Relaxed crystal structures

CuPt2S4 (P2/m), relaxed in r2SCAN:
{"group": "P2/m", "cell": {"a": 6.231, "b": 6.931, "c": 6.417, "beta": 115.22}, "sites": [["Cu", "2m", 0.1607, 0, 0.3573], ["Pt", "1b", 0, 0.5, 0], ["Pt", "1h", 0.5, 0.5, 0.5], ["Pt", "2j", 0.5, 0.2484, 0], ["S", "2m", 0.247, 0, 0.755], ["S", "2n", 0.2367, 0.5, 0.783], ["S", "4o", 0.2834, 0.2676, 0.2308]]}

PtSnS (Pca21), relaxed in r2SCAN:
{"group": "Pca2_1", "cell": {"a": 6.166, "b": 6.173, "c": 6.144}, "sites": [["Pt", "4a", -0.0072, 0.2641, 0], ["Sn", "4a", 0.6164, 0.8666, 0.6131], ["S", "4a", 0.3804, 0.6278, 0.3788]]}

NiPtS2 (Pmmm), relaxed in r2SCAN:
{"group": "Pmmm", "cell": {"a": 3.287, "b": 3.502, "c": 5.946}, "sites": [["Pt", "1e", 0, 0.5, 0], ["Ni", "1d", 0.5, 0, 0.5], ["S", "2q", 0, 0, 0.2581]]}

PdPt3S4 (Pmmm), relaxed in r2SCAN:
{"group": "Pmmm", "cell": {"a": 3.496, "b": 3.496, "c": 12.253}, "sites": [["Pd", "1b", 0.5, 0, 0], ["Pt", "2r", 0, 0.5, 0.2507], ["Pt", "1d", 0.5, 0, 0.5], ["S", "2q", 0, 0, 0.1264], ["S", "2q", 0, 0, 0.3753]]}

PdPt3S4 (Cmmm), relaxed in r2SCAN:
{"group": "Cmmm", "cell": {"a": 6.991, "b": 12.253, "c": 3.496}, "sites": [["Pd", "2a", 0, 0, 0], ["Pt", "2b", 0.5, 0, 0], ["Pt", "4f", 0.25, 0.25, 0.5], ["S", "4j", 0, 0.1262, 0.5], ["S", "4j", 0, 0.3751, 0.5]]}

Pt4SeS3 (I-42m), relaxed in r2SCAN:
{"group": "I-42m", "cell": {"a": 5.003, "c": 12.395}, "sites": [["Se", "2a", 0, 0, 0], ["S", "2b", 0, 0, 0.5], ["S", "4e", 0, 0, 0.2478], ["Pt", "8i", 0.2549, 0.2549, 0.1275]]}

PdPt3S4 (P42/m), relaxed in r2SCAN:
{"group": "P4_2/m", "cell": {"a": 6.442, "c": 6.616}, "sites": [["Pt", "2e", 0, 0, 0.25], ["Pd", "2c", 0, 0.5, 0], ["Pt", "4j", 0.4724, 0.2565, 0], ["S", "8k", 0.1957, 0.3054, 0.2279]]}

PdPt3S4 (Fmmm), relaxed in r2SCAN:
{"group": "Fmmm", "cell": {"a": 6.99, "b": 6.991, "c": 12.256}, "sites": [["Pd", "4a", 0, 0, 0], ["Pt", "4b", 0, 0, 0.5], ["Pt", "8f", 0.25, 0.25, 0.25], ["S", "16n", 0.2508, 0, 0.1256]]}
